Relaxed surfaces of MnBa6Nb4O18 (R-3m)

Miller indices refer to the conventional cell with roughly a = 5.8 Å, c = 42.1 Å. A slab's termination, or an adsorbate's site, needn't be the most stable one. Unless it was free, the lattice is the bulk crystal's, which may come from another functional.

A (0001) slab (12 Ba, 2 Mn, 8 Nb and 36 O atoms), relaxed in r2SCAN:
58
Lattice="5.7476 0 0 0 9.9551 0 0 0 28.2296" pbc="T T F"
Ba 2.877 4.972 8.136
Ba 5.734 9.951 8.142
O 2.899 0.034 8.387
O 1.443 2.451 8.41
O 4.258 2.508 8.398
O 0.015 5.01 8.388
O 4.317 7.427 8.412
O 1.388 7.482 8.394
Nb 2.87 1.656 9.228
Nb 5.746 6.634 9.225
Ba 5.74 3.318 10.509
Ba 2.871 8.297 10.508
O 1.395 0.8 10.73
O 4.358 0.812 10.717
O 2.863 3.371 10.729
O 1.477 5.787 10.725
O 4.264 5.779 10.728
O 5.736 8.348 10.726
Nb 2.87 4.979 11.802
Nb 5.745 9.954 11.803
Ba 2.87 1.662 12.962
O 5.74 1.701 13.021
O 1.392 4.132 13.025
O 4.335 4.132 13.019
Ba 5.74 6.639 12.964
O 2.864 6.681 13.021
O 1.465 9.108 13.019
O 4.267 9.112 13.017
Mn 0 3.319 14.124
Mn 2.863 8.299 14.12
O 1.388 2.516 15.222
O 4.335 2.51 15.227
O 5.743 4.942 15.223
O 1.459 7.491 15.216
O 4.26 7.491 15.223
O 2.866 9.922 15.222
Ba 5.742 0.002 15.281
Ba 2.872 4.983 15.279
Nb 2.867 1.67 16.438
Nb 5.743 6.638 16.441
O 1.468 0.856 17.51
O 4.252 0.87 17.526
O 2.858 3.276 17.518
O 1.39 5.847 17.518
O 4.352 5.83 17.518
O 5.731 8.249 17.51
Ba 5.744 3.325 17.74
Ba 2.876 8.3 17.73
Nb 0.001 0.011 19.008
Nb 2.867 4.981 19.024
O 4.263 4.143 19.845
O 1.393 9.118 19.832
O 4.325 9.17 19.836
O 0.022 1.63 19.853
O 1.443 4.192 19.851
O 2.907 6.612 19.851
Ba 2.889 1.651 20.106
Ba 5.736 6.655 20.103

A (0001) slab (12 Ba, 2 Mn, 8 Nb and 36 O atoms), relaxed in r2SCAN:
58
Lattice="5.7476 0 0 0 9.9551 0 0 0 28.2296" pbc="T T F"
Ba 2.874 4.978 6.873
Ba 0 9.953 6.873
O 3.017 0.038 7.135
O 4.197 2.607 7.142
O 0.143 5.015 7.135
O 1.325 7.583 7.142
O 1.388 2.341 7.159
O 4.263 7.32 7.158
Nb 2.874 1.657 7.972
Nb 0 6.633 7.972
Ba 5.746 3.317 9.255
Ba 2.872 8.295 9.254
O 1.413 0.77 9.474
O 4.372 0.84 9.465
O 2.83 3.368 9.473
O 4.286 5.748 9.473
O 1.498 5.817 9.465
O 5.704 8.346 9.474
Nb 5.746 0 10.544
Nb 2.872 4.977 10.545
Ba 2.87 1.661 11.709
Ba 5.743 6.638 11.709
O 0 1.701 11.763
O 1.39 4.14 11.763
O 4.336 4.124 11.764
O 2.874 6.679 11.762
O 1.463 9.1 11.764
O 4.264 9.117 11.763
Mn 5.742 3.322 12.864
Mn 2.867 8.3 12.864
Ba 5.739 0.005 14.023
O 1.39 2.506 13.965
O 4.335 2.517 13.965
O 0.002 4.941 13.967
Ba 2.866 4.983 14.023
O 1.461 7.494 13.966
O 4.265 7.483 13.966
O 2.876 9.919 13.966
Nb 2.864 1.667 15.185
Nb 5.738 6.644 15.185
O 1.491 0.826 16.257
O 4.278 0.896 16.263
O 2.826 3.276 16.255
O 4.364 5.804 16.258
O 1.404 5.874 16.264
O 5.7 8.254 16.255
Ba 5.736 3.326 16.477
Ba 2.863 8.304 16.477
Nb 5.736 0.01 17.759
Nb 2.862 4.988 17.759
O 0.144 1.628 18.594
O 4.196 4.041 18.572
O 1.387 4.295 18.587
O 3.018 6.606 18.595
O 1.324 9.02 18.573
O 4.262 9.272 18.588
Ba 2.863 1.671 18.858
Ba 5.737 6.648 18.857

A (0001) slab with H added as an adsorbate (12 Ba, 1 H, 2 Mn, 8 Nb and 36 O atoms, net moment 1 μB), relaxed in r2SCAN with the first 18 atoms held:
59
Lattice="5.7476 0 0 0 9.9551 0 0 0 28.2296" pbc="T T F"
Ba 2.874 4.978 6.873
Ba 0 9.953 6.873
O 3.017 0.038 7.135
O 4.197 2.607 7.142
O 0.143 5.015 7.135
O 1.325 7.583 7.142
O 1.388 2.341 7.159
O 4.263 7.32 7.158
Nb 2.874 1.657 7.972
Nb 0 6.633 7.972
Ba 5.746 3.317 9.255
Ba 2.872 8.295 9.254
O 1.413 0.77 9.474
O 4.372 0.84 9.465
O 2.83 3.368 9.473
O 4.286 5.748 9.473
O 1.498 5.817 9.465
O 5.704 8.346 9.474
Nb 2.876 4.998 10.545
Nb 0.014 9.936 10.541
Ba 2.889 1.671 11.708
Ba 0.02 6.643 11.726
O 0.014 1.753 11.799
O 1.404 4.136 11.789
O 4.39 4.113 11.806
O 2.91 6.574 11.764
O 4.243 9.135 11.795
O 1.34 9.185 11.77
Mn 0.038 3.306 12.842
Mn 2.911 8.313 12.9
Ba 0.051 0.032 14.046
O 1.462 2.543 14.01
O 4.411 2.536 14.032
Ba 2.95 4.997 14.043
O 2.929 0.096 14.117
O 0.082 5.005 14.062
O 1.58 7.509 14.061
O 4.487 7.488 14.13
Nb 2.939 1.696 15.218
Nb 0.098 6.628 15.2
O 2.956 3.389 16.273
O 1.524 0.986 16.394
O 4.327 0.951 16.41
Ba 0.059 3.359 16.356
O 1.526 5.864 16.379
O 4.507 5.899 16.408
O 0.149 8.372 16.401
Ba 2.993 8.266 16.527
Nb 0.144 9.888 17.731
Nb 2.917 4.92 17.814
O 4.369 4.103 18.606
O 1.519 4.04 18.655
O 2.939 6.541 18.682
O 1.555 9.245 18.654
O 4.504 9.185 18.673
O 0.082 1.673 18.824
Ba 0.043 6.544 18.849
Ba 3.046 1.6 18.86
H 0.311 2.618 18.923

A (0001) slab with H added as an adsorbate (12 Ba, 1 H, 2 Mn, 8 Nb and 36 O atoms, net moment 1 μB), relaxed in r2SCAN with the first 18 atoms held:
59
Lattice="5.7476 0 0 0 9.9551 0 0 0 28.2296" pbc="T T F"
Ba 2.874 4.978 6.873
Ba 0 9.953 6.873
O 3.017 0.038 7.135
O 4.197 2.607 7.142
O 0.143 5.015 7.135
O 1.325 7.583 7.142
O 1.388 2.341 7.159
O 4.263 7.32 7.158
Nb 2.874 1.657 7.972
Nb 0 6.633 7.972
Ba 5.746 3.317 9.255
Ba 2.872 8.295 9.254
O 1.413 0.77 9.474
O 4.372 0.84 9.465
O 2.83 3.368 9.473
O 4.286 5.748 9.473
O 1.498 5.817 9.465
O 5.704 8.346 9.474
Nb 2.873 4.991 10.543
Nb 0.016 9.933 10.542
Ba 2.895 1.653 11.703
Ba 0.021 6.633 11.735
O 0.026 1.744 11.805
O 1.427 4.131 11.791
O 4.4 4.114 11.802
O 2.916 6.597 11.776
O 4.247 9.115 11.785
O 1.321 9.163 11.761
Mn 0.039 3.31 12.853
Mn 2.901 8.294 12.879
O 1.497 2.508 14.035
O 4.415 2.505 14.019
Ba 2.963 4.959 14.046
Ba 0.056 9.946 14.039
O 2.924 0.015 14.053
O 0.104 4.932 14.052
O 1.572 7.446 14.069
O 4.491 7.397 14.151
Nb 2.945 1.635 15.192
Nb 0.092 6.635 15.216
O 4.364 0.801 16.288
O 1.553 0.885 16.346
O 3.04 3.244 16.375
Ba 0.092 3.307 16.358
O 1.65 5.75 16.379
O 4.575 5.762 16.444
O 0.154 8.205 16.402
Ba 2.94 8.292 16.525
Nb 2.892 4.974 17.746
Nb 0.024 0.045 17.787
O 5.694 1.702 18.622
O 1.569 4.111 18.648
O 4.404 9.136 18.636
O 1.46 9.236 18.648
O 3.011 6.535 18.675
Ba 2.846 1.599 18.843
O 4.415 4.135 18.823
H 5.103 3.453 18.937
Ba 0.036 6.72 18.851

A (0001) slab with H added as an adsorbate (12 Ba, 1 H, 2 Mn, 8 Nb and 36 O atoms, net moment 1 μB), relaxed in r2SCAN with the first 18 atoms held:
59
Lattice="5.7476 0 0 0 9.9551 0 0 0 28.2296" pbc="T T F"
Ba 2.874 4.978 6.873
Ba 0 9.953 6.873
O 3.017 0.038 7.135
O 4.197 2.607 7.142
O 0.143 5.015 7.135
O 1.325 7.583 7.142
O 1.388 2.341 7.159
O 4.263 7.32 7.158
Nb 2.874 1.657 7.972
Nb 0 6.633 7.972
Ba 5.746 3.317 9.255
Ba 2.872 8.295 9.254
O 1.413 0.77 9.474
O 4.372 0.84 9.465
O 2.83 3.368 9.473
O 4.286 5.748 9.473
O 1.498 5.817 9.465
O 5.704 8.346 9.474
Nb 2.873 4.99 10.543
Nb 5.724 9.937 10.542
Ba 2.844 1.65 11.702
Ba 5.718 6.637 11.734
O 5.731 1.745 11.802
O 1.321 4.137 11.803
O 4.294 4.105 11.791
O 2.845 6.598 11.776
O 1.471 9.087 11.79
O 4.398 9.19 11.756
Mn 5.697 3.311 12.853
Mn 2.832 8.291 12.881
O 1.322 2.515 14.016
O 4.238 2.494 14.037
Ba 2.768 4.956 14.044
Ba 5.675 9.942 14.038
O 2.799 0.009 14.054
O 5.619 4.928 14.052
O 4.166 7.455 14.07
O 1.246 7.381 14.153
Nb 2.784 1.633 15.19
Nb 5.637 6.632 15.217
O 1.356 0.801 16.279
O 4.167 0.878 16.351
O 2.693 3.238 16.38
Ba 5.634 3.302 16.356
O 4.071 5.753 16.372
O 5.583 8.201 16.401
O 1.147 5.756 16.454
Ba 2.787 8.29 16.524
Nb 2.835 4.974 17.743
Nb 5.703 0.044 17.786
O 0.029 1.701 18.62
O 4.171 4.122 18.637
O 1.335 9.147 18.625
O 2.715 6.532 18.678
O 4.279 9.219 18.654
Ba 2.883 1.6 18.844
O 1.33 4.121 18.839
H 0.627 3.452 18.939
Ba 5.69 6.719 18.856
